Relaxed structures from a DFT study of these cases:
- bis(ethylcyclopentadienyl)ruthenium adsorbed on a full inhibitor layer of bis(dimethylamino)dimethylsilane (bound by SiMe2(NMe2)2 + H* → SiC4H12N* + C2H7N; 2.3 per nm²) on hydroxylated monoclinic ZrO2(-111), with 4.5 bridging OH per nm²
- the reaction [C4H12NSi]* + Ru(EtCp)2 → EtCp* + [C4H12NSi]Ru(EtCp)* (Ru(EtCp)2 = bis(ethylcyclopentadienyl)ruthenium) at a full inhibitor layer of bis(dimethylamino)dimethylsilane (bound by SiMe2(NMe2)2 + H* → SiC4H12N* + C2H7N; 2.3 per nm²) on hydroxylated monoclinic ZrO2(-111), with 4.5 bridging OH per nm²
- the reaction O-H* + Ru(EtCp)2 → O-Ru(EtCp)* + EtCpH (Ru(EtCp)2 = bis(ethylcyclopentadienyl)ruthenium) at a full inhibitor layer of bis(dimethylamino)dimethylsilane (bound by SiMe2(NMe2)2 + H* → SiC4H12N* + C2H7N; 2.3 per nm²) on hydroxylated monoclinic ZrO2(-111), with 4.5 bridging OH per nm²
- bis(ethylcyclopentadienyl)ruthenium adsorbed on a full inhibitor layer of bis(dimethylamino)dimethylsilane (bound by SiMe2(NMe2)2 + H* → SiC4H12N* + C2H7N; 2.3 per nm²), less one molecule per cell, on hydroxylated monoclinic ZrO2(-111), with 4.5 bridging OH per nm²
- the reaction O-H* + Ru(EtCp)2 → O-Ru(EtCp)* + EtCpH (Ru(EtCp)2 = bis(ethylcyclopentadienyl)ruthenium) at a full inhibitor layer of bis(dimethylamino)dimethylsilane (bound by SiMe2(NMe2)2 + H* → SiC4H12N* + C2H7N; 2.3 per nm²), less one molecule per cell, on hydroxylated monoclinic ZrO2(-111), with 4.5 bridging OH per nm²
- the reaction O-[C4H12NSi]* + Ru(EtCp)2 → O-Ru(EtCp)* + [C4H12NSi]EtCp* (Ru(EtCp)2 = bis(ethylcyclopentadienyl)ruthenium) at a full inhibitor layer of bis(dimethylamino)dimethylsilane (bound by SiMe2(NMe2)2 + H* → SiC4H12N* + C2H7N; 2.3 per nm²), less one molecule per cell, on hydroxylated monoclinic ZrO2(-111), with 4.5 bridging OH per nm²

They can include metastable forms and reference structures, such as a clean host or a free molecule. Learned potentials proposed many of the starting structures, and made any amorphous part.

A slab (C26H63N3O78RuSi3Zr36), relaxed in r2SCAN+rVV10 with the first 45 atoms held:
210
Lattice="11.9703 0 0 -4.9808 11.1149 0 0 0 32.5" pbc="T T F"
H 0.136 2.003 6.001
H 6.455 5.707 6.001
H 0.808 9.414 6
H 7.439 2.711 6.131
H 1.79 6.416 6.131
H -3.862 10.115 6.135
O -0.314 2.757 6.399
O 6.005 6.461 6.4
O 0.357 10.167 6.4
O 7.946 3.331 6.665
O 2.297 7.037 6.664
O -3.355 10.739 6.665
O 10.665 0.424 7.316
O 5.014 4.129 7.315
O -0.636 7.834 7.316
O 4.149 0.677 7.63
O 8.146 0.699 7.563
Zr 9.684 2.355 7.648
O -1.501 4.382 7.631
O 2.496 4.404 7.561
Zr 4.033 6.059 7.648
O -3.155 8.109 7.562
O 4.819 8.087 7.63
Zr -1.617 9.764 7.648
Zr 3.741 2.632 8.046
Zr -1.91 6.337 8.046
Zr 4.411 10.042 8.046
Zr 6.226 0.108 8.101
Zr 0.575 3.813 8.1
Zr 6.894 7.518 8.101
O 1.751 2.014 8.175
O 8.07 5.719 8.178
O 2.42 9.424 8.178
Zr 0.501 0.4 8.405
Zr 6.821 4.106 8.405
Zr 1.17 7.811 8.405
O 5.89 2.14 8.743
O 0.24 5.845 8.743
O 6.559 9.55 8.743
O -0.659 2.231 9.026
O 5.661 5.936 9.027
O 0.01 9.641 9.027
O 8.57 3.07 9.241
O 2.919 6.775 9.241
O -2.731 10.48 9.241
O 3.789 2.992 9.989
O -1.861 6.697 9.988
O 4.459 10.401 9.989
O 6.674 0.177 10.312
O 1.024 3.882 10.311
O 7.343 7.587 10.311
O 0.248 0.315 10.539
O 6.568 4.019 10.539
O 0.917 7.724 10.539
Zr 6.226 9.438 10.85
Zr 5.556 2.028 10.85
Zr -0.094 5.733 10.85
O 4.254 0.467 11.099
O -1.397 4.172 11.098
O 4.924 7.876 11.1
Zr -0.27 2.323 11.161
Zr 6.05 6.027 11.162
Zr 0.4 9.733 11.164
Zr 8.617 3.536 11.27
Zr 2.966 7.242 11.272
Zr -2.683 10.946 11.271
O 9.733 1.734 11.389
O 4.082 5.439 11.388
O -1.568 9.144 11.389
Zr 8.428 0.16 11.576
Zr 2.778 3.866 11.577
Zr -2.873 7.57 11.575
O 1.805 1.85 11.896
O 8.122 5.554 11.895
O 2.473 9.259 11.897
O 7.296 1.984 12.079
O 1.646 5.69 12.077
O -4.004 9.395 12.077
O 4.589 2.999 12.429
O -1.064 6.702 12.426
O 5.256 10.408 12.426
O -0.233 2.695 13.185
O 6.082 6.393 13.189
O 0.436 10.104 13.189
O 8.901 3.615 13.498
O 3.255 7.317 13.502
O -2.396 11.024 13.501
O 8.102 0.023 13.671
O 2.453 3.732 13.673
O -3.2 7.433 13.669
Zr 1.502 1.746 14.043
Zr 7.819 5.451 14.044
Zr 2.17 9.156 14.047
Zr 7.704 1.991 14.363
Zr 4.573 3.278 14.386
Zr 2.054 5.701 14.366
Zr -1.079 6.984 14.383
Zr -3.597 9.401 14.36
Zr 5.24 10.687 14.382
O 5.703 1.443 14.498
O 0.053 5.149 14.492
O 6.37 8.853 14.488
O 0.281 0.144 14.558
O 6.604 3.847 14.575
O 0.95 7.556 14.561
Zr -1.295 3.574 14.746
O 9.815 1.601 14.816
O 4.164 5.303 14.837
Zr 5.027 7.276 14.756
O -1.486 9.007 14.82
Zr -0.625 10.979 14.757
O 3.307 1.754 15.111
O -2.345 5.458 15.111
O 3.975 9.161 15.114
O 0.489 2.735 15.723
O 6.816 6.442 15.723
O 1.161 10.141 15.729
H 1.013 3.457 16.112
H 7.343 7.167 16.108
H 1.688 10.861 16.119
O 7.711 1.532 16.396
O 2.044 5.293 16.402
O -3.602 8.947 16.389
H 11.159 0.711 16.779
H -0.172 8.083 16.84
H 1.456 0.491 16.885
H 5.455 4.369 16.864
H 7.761 4.187 16.95
H -1.447 6.844 17.048
H 2.165 7.96 17.011
H 4.942 10.557 17.048
H 4.153 3.157 17.062
N 9.688 3.322 17.203
N 4.066 7.035 17.239
N -1.616 10.722 17.202
H 9.035 5.335 17.348
C 10.314 0.407 17.401
H 2.72 1.624 17.352
Si 8.943 1.689 17.435
C -1.042 7.79 17.432
H 3.481 9.069 17.372
C 2.331 0.622 17.523
C 4.578 4.092 17.453
C 8.66 4.333 17.549
Si 3.26 5.43 17.463
Si -2.387 9.102 17.45
C 3.079 8.083 17.593
H 4.998 0.788 17.864
H -0.658 4.519 17.859
H 5.742 8.159 17.892
H -0.376 2.776 17.955
H 5.954 6.408 17.976
H 0.264 10.16 18.008
C -1.126 3.554 18.09
C 5.238 7.214 18.123
C -0.473 10.954 18.112
H 10.702 0.208 18.404
H -0.695 7.562 18.445
H 4.916 3.855 18.467
H 2.016 0.536 18.568
H 8.391 4.263 18.612
H 2.827 8.034 18.66
H -1.439 3.587 19.141
C 8.214 1.607 19.162
C 2.481 5.391 19.168
H 1.636 6.078 19.246
H 4.936 7.249 19.178
C -3.148 9.046 19.161
H -0.806 11.012 19.157
H 7.3 2.198 19.253
H 2.091 4.384 19.347
H -3.496 8.023 19.343
H -4.013 9.705 19.257
H 7.953 0.565 19.379
H 8.912 1.929 19.941
H 3.184 5.612 19.977
H -2.446 9.296 19.961
H 5.366 9.824 20.045
H -0.475 1.761 20.12
H 2.172 2.284 20.316
H -1.51 5.846 20.518
H -0.097 4.787 20.625
C 0.214 1.304 20.814
C 1.614 1.583 20.918
C 5.321 9.561 21.103
C -0.769 5.425 21.201
H 6.097 8.816 21.289
H 4.349 9.099 21.293
H -0.179 6.252 21.602
C -0.127 0.312 21.791
H 9.721 0.414 21.774
H 9.831 3.905 21.893
C 2.149 0.754 21.951
C 5.522 10.794 21.987
H 3.18 0.726 22.271
C -1.441 4.635 22.316
C -3.901 11.089 22.485
Ru 0.643 2.088 22.796
H 1.494 4.887 22.775
H -2.05 5.315 22.925
H 5.41 10.515 23.039
C -0.48 3.923 23.217
H -3.822 10.363 23.281
C 0.923 4.18 23.357
C -0.82 2.915 24.177
H 10.162 2.506 24.33
C 1.438 3.341 24.392
H 2.462 3.307 24.731
C 0.358 2.558 24.902
H 0.421 1.829 25.695

A slab (C26H63N3O78RuSi3Zr36), relaxed in r2SCAN+rVV10 with the first 45 atoms held:
210
Lattice="11.9703 0 0 -4.9808 11.1149 0 0 0 32.5" pbc="T T F"
H 0.136 2.003 6.001
H 6.455 5.707 6.001
H 0.808 9.414 6
H 7.439 2.711 6.131
H 1.79 6.416 6.131
H -3.862 10.115 6.135
O -0.314 2.757 6.399
O 6.005 6.461 6.4
O 0.357 10.167 6.4
O 7.946 3.331 6.665
O 2.297 7.037 6.664
O -3.355 10.739 6.665
O 10.665 0.424 7.316
O 5.014 4.129 7.315
O -0.636 7.834 7.316
O 4.149 0.677 7.63
O 8.146 0.699 7.563
Zr 9.684 2.355 7.648
O -1.501 4.382 7.631
O 2.496 4.404 7.561
Zr 4.033 6.059 7.648
O -3.155 8.109 7.562
O 4.819 8.087 7.63
Zr -1.617 9.764 7.648
Zr 3.741 2.632 8.046
Zr -1.91 6.337 8.046
Zr 4.411 10.042 8.046
Zr 6.226 0.108 8.101
Zr 0.575 3.813 8.1
Zr 6.894 7.518 8.101
O 1.751 2.014 8.175
O 8.07 5.719 8.178
O 2.42 9.424 8.178
Zr 0.501 0.4 8.405
Zr 6.821 4.106 8.405
Zr 1.17 7.811 8.405
O 5.89 2.14 8.743
O 0.24 5.845 8.743
O 6.559 9.55 8.743
O -0.659 2.231 9.026
O 5.661 5.936 9.027
O 0.01 9.641 9.027
O 8.57 3.07 9.241
O 2.919 6.775 9.241
O -2.731 10.48 9.241
O 3.79 2.991 9.988
O -1.862 6.696 9.989
O 4.458 10.401 9.989
O 6.674 0.177 10.312
O 1.024 3.882 10.311
O 7.343 7.586 10.312
O 0.248 0.314 10.539
O 6.568 4.02 10.539
O 0.917 7.724 10.539
Zr 5.557 2.027 10.85
Zr -0.095 5.733 10.85
Zr 6.226 9.437 10.85
O 4.255 0.466 11.099
O -1.397 4.172 11.1
O 4.924 7.876 11.1
Zr -0.269 2.322 11.162
Zr 6.05 6.027 11.163
Zr 0.4 9.732 11.162
Zr 8.617 3.536 11.271
Zr 2.967 7.241 11.271
Zr -2.683 10.945 11.27
O 9.733 1.734 11.388
O 4.083 5.439 11.389
O -1.568 9.143 11.388
Zr 8.428 0.16 11.576
Zr 2.778 3.865 11.575
Zr -2.873 7.57 11.577
O 1.806 1.848 11.894
O 8.123 5.554 11.899
O 2.472 9.258 11.897
O 7.297 1.984 12.078
O 1.646 5.689 12.077
O -4.004 9.394 12.078
O 4.589 2.999 12.427
O -1.063 6.705 12.427
O 5.256 10.406 12.427
O -0.234 2.689 13.185
O 6.085 6.396 13.19
O 0.433 10.101 13.188
O 8.904 3.614 13.502
O 3.252 7.318 13.5
O -2.396 11.021 13.499
O 8.101 0.022 13.671
O 2.453 3.729 13.669
O -3.199 7.435 13.673
Zr 1.502 1.744 14.041
Zr 7.821 5.45 14.047
Zr 2.17 9.154 14.045
Zr 7.705 1.991 14.364
Zr 4.573 3.278 14.384
Zr 2.052 5.697 14.36
Zr -1.08 6.983 14.384
Zr -3.596 9.403 14.366
Zr 5.241 10.685 14.384
O 5.703 1.443 14.493
O 0.05 5.147 14.486
O 6.372 8.851 14.494
O 0.282 0.143 14.561
O 6.603 3.849 14.568
O 0.95 7.554 14.568
O 9.817 1.594 14.818
Zr -1.293 3.57 14.753
O 4.163 5.304 14.829
Zr 5.025 7.274 14.754
O -1.487 9.008 14.833
Zr -0.623 10.981 14.752
O 3.307 1.751 15.109
O -2.344 5.459 15.115
O 3.974 9.159 15.113
O 0.499 2.734 15.718
O 6.809 6.437 15.731
O 1.16 10.144 15.726
H 1.024 3.458 16.106
H 7.334 7.161 16.119
H 1.687 10.867 16.114
O 7.709 1.545 16.394
O 2.04 5.258 16.39
O -3.605 8.981 16.401
H 11.138 0.657 16.827
H 7.811 4.201 16.938
H 5.461 4.402 16.864
H -0.194 8.111 16.857
H 1.459 0.529 16.983
H 4.175 3.166 17.019
H 2.116 7.919 16.971
H 4.877 10.538 17.041
H -1.459 6.872 17.107
N 9.724 3.303 17.193
N 4.028 7.029 17.233
N -1.611 10.75 17.234
H 2.755 1.662 17.345
C 10.269 0.368 17.422
Si 8.934 1.69 17.445
C 4.584 4.095 17.44
H 9.098 5.325 17.365
H 3.405 9.053 17.353
C 8.709 4.324 17.546
Si 3.246 5.413 17.46
C -1.053 7.827 17.468
Si -2.397 9.138 17.468
C 2.366 0.672 17.571
C 3.018 8.06 17.568
H -0.595 4.464 17.849
H 5.031 0.793 17.867
H 5.694 8.183 17.858
H -0.356 2.717 17.96
H 5.914 6.436 17.998
H 0.284 10.161 17.985
C -1.086 3.513 18.087
C 5.194 7.243 18.116
C -0.442 10.96 18.116
H 10.618 0.14 18.434
H 4.922 3.827 18.445
H -0.692 7.626 18.482
H 2.105 0.628 18.636
H 8.43 4.232 18.6
H 2.747 8.007 18.631
H -1.402 3.556 19.137
H 1.493 5.932 19.135
C 8.187 1.65 19.163
C 2.435 5.379 19.153
H 4.892 7.308 19.171
C -3.186 9.106 19.169
H -4.057 9.763 19.22
H -0.744 11.01 19.171
H 7.313 2.297 19.257
H 7.857 0.625 19.366
H 2.199 4.342 19.415
H -3.535 8.09 19.38
H 7.593 5.901 19.809
H -1.982 6.026 19.928
H 8.894 1.919 19.953
H 3.049 5.786 19.961
H -2.496 9.378 19.972
H 5.076 5.119 20.349
C 7.289 5.293 20.646
C 5.95 4.885 20.934
C -1.755 6.079 20.996
H -0.669 6.12 21.098
H 10.075 3.958 21.328
H -2.179 7.008 21.381
C 8.151 4.776 21.67
C 9.642 4.88 21.739
H 7.516 8.846 21.847
H 4.868 8.362 22.002
C 5.972 4.118 22.137
H 5.116 3.666 22.616
C 7.324 4.052 22.588
Ru 6.689 6.138 22.552
C 7.017 8.29 22.626
C 5.616 8.029 22.705
H -2.027 4.91 22.79
H 7.679 3.532 23.466
C 7.639 7.678 23.757
C 5.377 7.258 23.884
H -3.277 7.698 23.993
H 4.414 6.904 24.218
C 6.629 7.033 24.543
H 5.926 4.453 25.305
C 6.85 6.331 25.846
H 7.878 5.957 25.869
C 5.878 5.189 26.11
H 4.849 5.548 26.171
H 6.775 7.065 26.658
H 6.109 4.689 27.052

A slab (C26H63N3O78RuSi3Zr36), relaxed in r2SCAN+rVV10 with the first 45 atoms held:
210
Lattice="11.9703 0 0 -4.9808 11.1149 0 0 0 32.5" pbc="T T F"
H 0.136 2.003 6.001
H 6.455 5.707 6.001
H 0.808 9.414 6
H 7.439 2.711 6.131
H 1.79 6.416 6.131
H -3.862 10.115 6.135
O -0.314 2.757 6.399
O 6.005 6.461 6.4
O 0.357 10.167 6.4
O 7.946 3.331 6.665
O 2.297 7.037 6.664
O -3.355 10.739 6.665
O 10.665 0.424 7.316
O 5.014 4.129 7.315
O -0.636 7.834 7.316
O 4.149 0.677 7.63
O 8.146 0.699 7.563
Zr 9.684 2.355 7.648
O -1.501 4.382 7.631
O 2.496 4.404 7.561
Zr 4.033 6.059 7.648
O -3.155 8.109 7.562
O 4.819 8.087 7.63
Zr -1.617 9.764 7.648
Zr 3.741 2.632 8.046
Zr -1.91 6.337 8.046
Zr 4.411 10.042 8.046
Zr 6.226 0.108 8.101
Zr 0.575 3.813 8.1
Zr 6.894 7.518 8.101
O 1.751 2.014 8.175
O 8.07 5.719 8.178
O 2.42 9.424 8.178
Zr 0.501 0.4 8.405
Zr 6.821 4.106 8.405
Zr 1.17 7.811 8.405
O 5.89 2.14 8.743
O 0.24 5.845 8.743
O 6.559 9.55 8.743
O -0.659 2.231 9.026
O 5.661 5.936 9.027
O 0.01 9.641 9.027
O 8.57 3.07 9.241
O 2.919 6.775 9.241
O -2.731 10.48 9.241
O 3.788 2.992 9.989
O -1.861 6.697 9.989
O 4.459 10.402 9.988
O 6.673 0.177 10.312
O 1.024 3.882 10.311
O 7.344 7.587 10.311
O 0.249 0.315 10.539
O 6.568 4.02 10.539
O 0.917 7.724 10.54
Zr 5.555 2.028 10.85
Zr 6.226 9.437 10.849
Zr -0.094 5.733 10.851
O 4.253 0.467 11.098
O -1.396 4.171 11.097
O 4.923 7.876 11.099
Zr -0.269 2.323 11.162
Zr 6.05 6.028 11.162
Zr 0.4 9.733 11.162
Zr 8.618 3.538 11.27
Zr 2.966 7.24 11.272
Zr -2.684 10.946 11.271
O 9.733 1.734 11.389
O 4.083 5.439 11.388
O -1.568 9.143 11.389
Zr 8.428 0.16 11.574
Zr 2.777 3.866 11.577
Zr -2.872 7.569 11.577
O 1.804 1.85 11.897
O 8.124 5.555 11.895
O 2.473 9.258 11.896
O 7.296 1.986 12.076
O 1.645 5.688 12.079
O -4.004 9.394 12.078
O 4.586 2.999 12.427
O -1.063 6.7 12.431
O 5.257 10.407 12.423
O -0.233 2.696 13.188
O 6.086 6.398 13.186
O 0.433 10.103 13.187
O 8.905 3.616 13.498
O 3.251 7.315 13.5
O -2.395 11.024 13.501
O 8.102 0.024 13.668
O 2.453 3.731 13.675
O -3.197 7.434 13.674
Zr 1.503 1.746 14.044
Zr 7.822 5.451 14.044
Zr 2.168 9.155 14.042
Zr 7.701 1.994 14.355
Zr 4.571 3.278 14.384
Zr 2.055 5.698 14.372
Zr -1.079 6.982 14.388
Zr -3.595 9.404 14.365
Zr 5.242 10.688 14.379
O 5.7 1.443 14.485
O 0.055 5.148 14.506
O 6.373 8.855 14.495
O 0.282 0.146 14.556
O 6.602 3.85 14.561
O 0.951 7.554 14.567
O 9.809 1.6 14.819
Zr -1.293 3.569 14.754
O 4.168 5.305 14.828
Zr 5.028 7.277 14.75
O -1.484 9.008 14.827
Zr -0.624 10.981 14.756
O 3.306 1.752 15.116
O -2.345 5.454 15.118
O 3.973 9.159 15.102
O 0.493 2.728 15.724
O 6.816 6.437 15.724
O 1.162 10.146 15.725
H 1.019 3.445 16.122
H 7.342 7.159 16.113
H 1.685 10.872 16.111
O 7.686 1.556 16.389
O 2.068 5.279 16.41
O -3.598 8.974 16.397
H 11.123 0.61 16.799
H 5.503 4.396 16.827
H -0.178 8.101 16.83
H 4.793 10.54 16.87
H 1.462 0.518 16.986
H 7.816 4.207 16.965
H 2.152 7.931 16.974
H 4.223 3.165 17.057
H -1.443 6.858 17.075
N 9.714 3.282 17.217
N 4.071 7.048 17.219
N -1.606 10.737 17.235
C 10.222 0.311 17.34
H 2.754 1.647 17.373
Si 8.922 1.667 17.427
C 4.638 4.111 17.43
H 9.119 5.31 17.394
C -1.037 7.811 17.441
H 3.436 9.067 17.365
Si 3.299 5.427 17.454
Si -2.384 9.12 17.461
C 2.365 0.652 17.583
C 8.713 4.316 17.574
C 3.055 8.069 17.569
H 5.733 8.211 17.842
H 5.032 0.78 17.876
H -0.607 4.415 17.924
H -0.368 2.664 17.954
H 5.965 6.465 17.979
H 0.286 10.148 17.993
C -1.098 3.454 18.12
C 5.239 7.267 18.1
C -0.441 10.947 18.122
H 5.548 11.072 18.328
H 4.993 3.888 18.441
H -0.669 7.601 18.45
H 2.097 0.594 18.646
H 8.43 4.236 18.631
H 2.789 8.003 18.632
C 8.212 1.576 19.159
H -1.409 3.445 19.173
C 2.569 5.377 19.18
H 4.934 7.329 19.153
C -3.163 9.054 19.165
H -4.041 9.7 19.234
H -0.749 10.996 19.175
H 7.867 0.551 19.333
H 7.352 2.235 19.294
H 1.631 5.931 19.251
H 2.361 4.332 19.429
H -3.496 8.026 19.351
H 11.175 0.926 19.942
H 8.951 1.799 19.935
H 3.252 5.752 19.948
H -2.477 9.325 19.973
H 0.818 3.064 20.113
H -1.419 6.384 20.436
H 5.206 9.9 20.4
C -0.059 1.095 20.711
C 0.793 2.236 20.804
H 9.221 4.342 20.832
H -0.312 5.053 20.815
C -1.105 5.686 21.215
C 5.192 9.84 21.492
C 9.688 4.842 21.686
H 7.247 9.226 21.653
C 0.216 0.224 21.813
H 4.765 8.873 21.76
H 4.53 10.628 21.859
C 1.605 2.084 21.968
H -0.682 6.273 22.033
H 8.917 5.501 22.105
C 6.592 9.999 22.074
H 8.566 2.182 22.235
H 2.35 2.782 22.318
C 1.249 0.846 22.587
Ru -0.494 2.152 22.565
C 10.03 3.805 22.71
C 9.353 2.553 22.875
H 6.57 9.827 23.154
H 1.678 0.444 23.494
C -0.982 3.907 23.768
H -0.301 4.729 23.928
C 9.883 1.894 24.026
H 9.576 0.931 24.407
C -1.072 2.733 24.578
H -0.475 2.517 25.452

A slab (C22H52N2O78RuSi2Zr36), relaxed in r2SCAN+rVV10 with the first 45 atoms held:
193
Lattice="11.9703 0 0 -4.9808 11.1149 0 0 0 30" pbc="T T F"
H 0.136 2.003 6.001
H 6.455 5.707 6.001
H 0.808 9.414 6
H 7.439 2.711 6.131
H 1.79 6.416 6.131
H -3.862 10.115 6.135
O -0.314 2.757 6.399
O 6.005 6.461 6.4
O 0.357 10.167 6.4
O 7.946 3.331 6.665
O 2.297 7.037 6.664
O -3.355 10.739 6.665
O 10.665 0.424 7.316
O 5.014 4.129 7.315
O -0.636 7.834 7.316
O 4.149 0.677 7.63
O 8.146 0.699 7.563
Zr 9.684 2.355 7.648
O -1.501 4.382 7.631
O 2.496 4.404 7.561
Zr 4.033 6.059 7.648
O -3.155 8.109 7.562
O 4.819 8.087 7.63
Zr -1.617 9.764 7.648
Zr 3.741 2.632 8.046
Zr -1.91 6.337 8.046
Zr 4.411 10.042 8.046
Zr 6.226 0.108 8.101
Zr 0.575 3.813 8.1
Zr 6.894 7.518 8.101
O 1.751 2.014 8.175
O 8.07 5.719 8.178
O 2.42 9.424 8.178
Zr 0.501 0.4 8.405
Zr 6.821 4.106 8.405
Zr 1.17 7.811 8.405
O 5.89 2.14 8.743
O 0.24 5.845 8.743
O 6.559 9.55 8.743
O -0.659 2.231 9.026
O 5.661 5.936 9.027
O 0.01 9.641 9.027
O 8.57 3.07 9.241
O 2.919 6.775 9.241
O -2.731 10.48 9.241
O 3.788 2.99 9.991
O -1.861 6.694 9.992
O 4.456 10.402 9.986
O 6.673 0.178 10.308
O 1.023 3.88 10.316
O 7.342 7.582 10.309
O 0.248 0.317 10.538
O 6.57 4.022 10.54
O 0.918 7.721 10.535
Zr 5.553 2.029 10.853
Zr -0.098 5.734 10.857
Zr 6.227 9.437 10.851
O 4.258 0.465 11.105
O -1.396 4.175 11.106
O 4.924 7.876 11.106
Zr 0.403 9.726 11.136
Zr -0.268 2.323 11.167
Zr 6.053 6.027 11.165
Zr 8.617 3.543 11.273
Zr 2.969 7.236 11.269
Zr -2.687 10.941 11.274
O 9.732 1.742 11.388
O 4.082 5.436 11.386
O -1.563 9.142 11.377
Zr 8.43 0.165 11.571
Zr 2.777 3.862 11.584
Zr -2.872 7.575 11.579
O 1.807 1.842 11.905
O 8.126 5.562 11.908
O 2.468 9.258 11.891
O 7.298 1.989 12.076
O 1.646 5.687 12.079
O -4.005 9.391 12.065
O 4.586 2.999 12.435
O -1.052 6.722 12.441
O 5.254 10.423 12.415
O -0.231 2.693 13.19
O 6.081 6.382 13.191
O 0.414 10.074 13.172
O 8.904 3.623 13.511
O 3.251 7.312 13.501
O -2.388 10.99 13.491
O 8.097 0.019 13.665
O 2.45 3.722 13.684
O -3.168 7.459 13.676
Zr 2.189 9.144 14.041
Zr 1.505 1.729 14.052
Zr 7.815 5.459 14.064
Zr 7.708 1.997 14.361
Zr 4.564 3.27 14.397
Zr 2.045 5.701 14.363
Zr -1.085 7.002 14.405
O 6.348 8.849 14.422
Zr -3.621 9.398 14.406
Zr 5.235 10.685 14.375
O 5.706 1.443 14.472
O 0.039 5.16 14.488
O 0.276 0.142 14.562
O 6.599 3.848 14.575
O 0.94 7.564 14.562
Zr -0.588 10.953 14.684
O 9.815 1.597 14.811
Zr -1.292 3.573 14.753
O 4.152 5.296 14.837
Zr 5.031 7.265 14.76
O -1.521 9.048 15.037
O 3.303 1.714 15.12
O -2.34 5.475 15.123
O 3.976 9.154 15.115
O 0.505 2.729 15.723
O 6.808 6.455 15.718
O 1.182 10.138 15.685
H 1.024 3.454 16.113
H 7.329 7.204 16.1
H 1.697 10.857 16.091
O 7.706 1.544 16.389
O 2.006 5.322 16.397
O -3.869 8.807 16.367
H 11.156 0.647 16.836
H -3.023 8.834 16.828
H 5.382 4.314 16.884
H 4.001 3.169 17.012
H 7.811 4.199 16.987
H 2.156 7.993 17.004
H 4.887 10.533 17.012
N 9.722 3.291 17.205
N 4.04 7.029 17.248
H 9.12 5.321 17.341
C 10.272 0.358 17.41
H 5.254 1.314 17.426
Si 8.936 1.678 17.439
C 4.479 4.058 17.446
H 3.49 9.072 17.385
H 2.526 1.28 17.519
Si 3.213 5.439 17.471
C 8.728 4.333 17.564
C 3.068 8.092 17.595
H -0.09 7.381 17.675
C 4.626 0.534 17.835
H -0.521 4.375 17.796
H -1.858 7.299 17.763
C 3.19 0.519 17.902
H 5.738 8.122 17.901
H -0.391 2.627 17.988
H 5.915 6.37 17.989
C -1.07 3.472 18.081
C 5.213 7.189 18.135
H 10.603 0.114 18.424
C -0.938 7.244 18.353
C 0.12 10.448 18.446
H 4.779 3.749 18.452
H 1.153 10.149 18.534
H 8.48 4.278 18.632
C -2.184 10.421 18.55
H 2.805 8.043 18.661
H -3.201 10.107 18.74
H -0.877 6.243 18.779
C -1.001 9.681 18.885
H -1.372 3.579 19.132
C 8.187 1.634 19.155
H 7.292 2.256 19.219
C 2.412 5.395 19.165
H 4.908 7.227 19.189
H 1.924 4.419 19.264
H 1.635 6.153 19.283
H 7.875 0.61 19.384
C -0.939 8.304 19.456
H 0.77 1.168 19.837
Ru 3.996 0.479 19.927
H 8.886 1.942 19.938
H 3.123 5.494 19.99
H -1.789 8.141 20.125
H -0.034 8.204 20.063
H 2.909 3.077 20.726
C 0.485 1.477 20.845
H 5.583 2.785 20.805
H 0.572 2.565 20.896
H 11.405 1.223 21.003
C 3.437 2.222 21.118
C 4.856 2.068 21.156
C 5.147 0.803 21.748
C 2.835 1.05 21.681
H 6.132 0.392 21.914
C 1.373 0.8 21.882
H -3.781 10.835 21.873
C 3.903 0.177 22.072
H -1.2 10.32 22.528
H 1.089 1.146 22.884
